Relaxed structures: Rb12In11GeAs12

A second Ge atom was put on In sites at different distances from the first, in Ge-doped RbInAs. All runs used one cell of 36 atoms, in which the atoms and the lattice relaxed.

Rb12In11GeAs12 (Cm), relaxed in r2SCAN:
{"group": "Cm", "cell": {"a": 18.017, "b": 13.372, "c": 11.314, "beta": 118.11}, "sites": [["As", "2a", 0.1044, 0, 0.2914], ["As", "2a", 0.108, 0.5, 0.7892], ["As", "2a", 0.3937, 0, 0.2106], ["As", "2a", 0.3991, 0.5, 0.7089], ["As", "4b", 0.101, 0.1597, 0.7782], ["As", "4b", 0.1059, 0.3336, 0.288], ["As", "4b", 0.3945, 0.1659, 0.7125], ["As", "4b", 0.3947, 0.3331, 0.2146], ["Ge", "2a", 0.0217, 0, 0.6518], ["In", "2a", 0.023, 0.5, 0.1431], ["In", "2a", 0.4757, 0.5, 0.3599], ["In", "2a", 0.4785, 0, 0.8566], ["In", "4b", 0.0226, 0.1671, 0.1457], ["In", "4b", 0.0235, 0.3341, 0.6445], ["In", "4b", 0.4772, 0.1652, 0.3567], ["In", "4b", 0.4773, 0.3313, 0.8559], ["Rb", "2a", 0.1639, 0, 0.0466], ["Rb", "2a", 0.1668, 0.5, 0.5458], ["Rb", "2a", 0.334, 0, 0.4532], ["Rb", "2a", 0.3371, 0.5, 0.9528], ["Rb", "4b", 0.1659, 0.3314, 0.0453], ["Rb", "4b", 0.166, 0.1678, 0.5458], ["Rb", "4b", 0.3332, 0.1659, 0.9534], ["Rb", "4b", 0.3353, 0.3321, 0.4544]]}

Rb12In11GeAs12 (Cm), relaxed in PBEsol:
{"group": "Cm", "cell": {"a": 17.798, "b": 13.275, "c": 11.204, "beta": 118.18}, "sites": [["As", "2a", 0.106, 0, 0.2928], ["As", "2a", 0.1094, 0.5, 0.79], ["As", "2a", 0.3924, 0, 0.2099], ["As", "2a", 0.3972, 0.5, 0.7077], ["As", "4b", 0.1021, 0.1589, 0.7786], ["As", "4b", 0.1073, 0.3336, 0.2887], ["As", "4b", 0.3932, 0.166, 0.7117], ["As", "4b", 0.3935, 0.3335, 0.214], ["Ge", "2a", 0.0213, 0, 0.651], ["In", "2a", 0.0231, 0.5, 0.1431], ["In", "2a", 0.4759, 0.5, 0.3608], ["In", "2a", 0.4784, 0, 0.8564], ["In", "4b", 0.0228, 0.1669, 0.1457], ["In", "4b", 0.0236, 0.3339, 0.6446], ["In", "4b", 0.4769, 0.3316, 0.8559], ["In", "4b", 0.4772, 0.1654, 0.3566], ["Rb", "2a", 0.163, 0, 0.0461], ["Rb", "2a", 0.1652, 0.5, 0.5441], ["Rb", "2a", 0.3356, 0, 0.4549], ["Rb", "2a", 0.3382, 0.5, 0.9541], ["Rb", "4b", 0.1645, 0.3312, 0.0437], ["Rb", "4b", 0.1652, 0.1683, 0.5446], ["Rb", "4b", 0.3347, 0.1659, 0.955], ["Rb", "4b", 0.3362, 0.3319, 0.4554]]}

Rb6In5GeAs6 (C2/m), close pair, relaxed in r2SCAN:
{"group": "C2/m", "cell": {"a": 17.99, "b": 13.022, "c": 11.585, "beta": 118.42}, "sites": [["As", "4i", 0.1057, 0.5, 0.7882], ["As", "4i", 0.1065, 0, 0.2781], ["As", "8j", 0.1049, 0.1608, 0.792], ["As", "8j", 0.1095, 0.3334, 0.2921], ["Ge", "4i", 0.0185, 0, 0.6598], ["In", "4i", 0.024, 0.5, 0.1454], ["In", "8j", 0.0216, 0.331, 0.6444], ["In", "8j", 0.0236, 0.1695, 0.1414], ["Rb", "4i", 0.1671, 0.5, 0.5505], ["Rb", "4i", 0.1676, 0, 0.0475], ["Rb", "8j", 0.1583, 0.158, 0.543], ["Rb", "8j", 0.1671, 0.3335, 0.0499]]}

Rb6In5GeAs6 (C2/m), close pair, relaxed in PBEsol:
{"group": "C2/m", "cell": {"a": 17.831, "b": 12.949, "c": 11.409, "beta": 118.52}, "sites": [["As", "4i", 0.1071, 0.5, 0.29], ["As", "4i", 0.1107, 0, 0.7828], ["As", "8j", 0.1047, 0.1591, 0.2884], ["As", "8j", 0.11, 0.3334, 0.7921], ["Ge", "4i", 0.0155, 0, 0.1526], ["In", "4i", 0.0235, 0.5, 0.6443], ["In", "8j", 0.0216, 0.3312, 0.144], ["In", "8j", 0.024, 0.1676, 0.6427], ["Rb", "4i", 0.1646, 0.5, 0.0486], ["Rb", "4i", 0.1667, 0, 0.5457], ["Rb", "8j", 0.1603, 0.1607, 0.0431], ["Rb", "8j", 0.1655, 0.3319, 0.5477]]}

Rb6In5GeAs6 (P-1), middle pair, relaxed in r2SCAN:
{"group": "P-1", "cell": {"a": 11.225, "b": 11.238, "c": 11.299, "alpha": 67.53, "beta": 67.62, "gamma": 73.16}, "sites": [["As", "2i", 0.0234, 0.6898, 0.4602], ["As", "2i", 0.1551, 0.1434, 0.03], ["As", "2i", 0.1891, 0.5256, 0.9603], ["As", "2i", 0.312, 0.9789, 0.5378], ["As", "2i", 0.3554, 0.3567, 0.4637], ["As", "2i", 0.4769, 0.8221, 0.0304], ["Ge", "2i", 0.3952, 0.0638, 0.9047], ["In", "2i", 0.0609, 0.3953, 0.8934], ["In", "2i", 0.1052, 0.4408, 0.6062], ["In", "2i", 0.2262, 0.2293, 0.3953], ["In", "2i", 0.272, 0.2763, 0.1053], ["In", "2i", 0.439, 0.1066, 0.6087], ["Rb", "2i", 0.0793, 0.7521, 0.7032], ["Rb", "2i", 0.0818, 0.0833, 0.7975], ["Rb", "2i", 0.2503, 0.5857, 0.2023], ["Rb", "2i", 0.255, 0.9198, 0.2946], ["Rb", "2i", 0.4157, 0.4115, 0.7063], ["Rb", "2i", 0.4192, 0.7502, 0.795]]}

Rb6In5GeAs6 (P-1), middle pair, relaxed in PBEsol:
{"group": "P-1", "cell": {"a": 11.116, "b": 11.126, "c": 11.184, "alpha": 67.49, "beta": 67.59, "gamma": 73.32}, "sites": [["As", "2i", 0.0246, 0.6911, 0.4597], ["As", "2i", 0.155, 0.1413, 0.0302], ["As", "2i", 0.1907, 0.5265, 0.9596], ["As", "2i", 0.311, 0.9769, 0.5392], ["As", "2i", 0.357, 0.3571, 0.4637], ["As", "2i", 0.4744, 0.8219, 0.031], ["Ge", "2i", 0.3959, 0.0638, 0.9033], ["In", "2i", 0.061, 0.3948, 0.8937], ["In", "2i", 0.1053, 0.4405, 0.6065], ["In", "2i", 0.2266, 0.2286, 0.3956], ["In", "2i", 0.2728, 0.2757, 0.1055], ["In", "2i", 0.439, 0.1058, 0.6098], ["Rb", "2i", 0.0775, 0.7506, 0.7052], ["Rb", "2i", 0.0821, 0.0845, 0.7963], ["Rb", "2i", 0.2486, 0.5838, 0.2042], ["Rb", "2i", 0.255, 0.9204, 0.2948], ["Rb", "2i", 0.4151, 0.4101, 0.7077], ["Rb", "2i", 0.4202, 0.7498, 0.7943]]}

Rb6In5GeAs6 (P1), far pair, relaxed in r2SCAN:
36
Lattice="-4.2631 6.7923 -7.896 -4.2625 -6.7913 -7.8954 -11.2087 0.0005 0.0029" pbc="T T T"
Ge -15.661 0.072 -15.419
As -10.884 0.02 -14.145
Rb -7.583 -0.023 -13.248
Rb -13.218 2.273 -13.132
Rb -16.391 -2.261 -10.572
Rb -10.752 -4.504 -10.523
Rb -10.755 -0.021 -10.517
Rb -16.354 2.271 -10.45
Rb -10.798 4.528 -10.433
As -7.549 -4.527 -9.578
As -13.16 -2.265 -9.581
As -7.549 0 -9.576
As -13.077 2.207 -9.459
As -7.623 4.53 -9.515
In -8.447 -2.264 -8.27
In -8.537 2.224 -8.255
In -14.012 4.532 -8.266
In -14.06 -4.467 -8.237
In -14.056 -0.063 -8.233
In -5.706 -4.509 -7.528
In -11.288 -2.267 -7.549
In -5.703 -0.019 -7.528
Ge -11.4 2.2 -7.509
In -5.717 4.53 -7.531
As -11.975 4.546 -6.447
As -12.142 -4.538 -6.263
As -12.143 -0.004 -6.258
As -6.616 2.247 -6.251
As -6.604 -2.264 -6.214
Rb -3.312 2.291 -5.359
Rb -8.912 4.525 -5.26
Rb -3.361 -2.269 -5.248
Rb -8.955 -0.005 -5.243
Rb -12.092 -0.007 -2.559
As -8.815 0.061 -1.572
In -4.272 0.042 -0.361

Rb6In5GeAs6 (P1), far pair, relaxed in PBEsol:
36
Lattice="-4.2323 6.6837 -7.8311 -4.2321 -6.6846 -7.8319 -11.1268 0.0002 0.0021" pbc="T T T"
Ge -15.53 0.03 -15.325
As -10.811 0.007 -13.99
Rb -7.549 -0.049 -13.141
Rb -13.095 -2.229 -13.02
Rb -10.675 -4.435 -10.406
Rb -16.269 -2.228 -10.43
Rb -10.675 -0.021 -10.406
Rb -16.235 2.233 -10.376
Rb -10.7 4.456 -10.376
As -7.501 -4.471 -9.514
As -13.061 -2.228 -9.5
As -7.501 0.014 -9.513
As -7.555 4.456 -9.48
As -12.985 2.197 -9.438
In -13.961 -4.427 -8.177
In -8.381 -2.228 -8.19
In -13.961 -0.03 -8.177
In -8.459 2.209 -8.175
In -13.947 4.456 -8.222
In -5.662 -4.455 -7.459
In -11.202 -2.229 -7.468
In -5.662 -0.002 -7.458
Ge -11.298 2.197 -7.493
In -5.683 4.456 -7.464
As -11.924 4.456 -6.354
As -12.043 -4.522 -6.198
As -12.043 0.065 -6.198
As -6.579 2.22 -6.158
As -6.537 -2.229 -6.143
Rb -3.317 -2.229 -5.257
Rb -3.317 2.275 -5.309
Rb -8.886 -4.435 -5.21
Rb -8.886 -0.022 -5.209
Rb -12.003 -0.004 -2.545
As -8.753 0.032 -1.606
In -4.227 0.019 -0.344
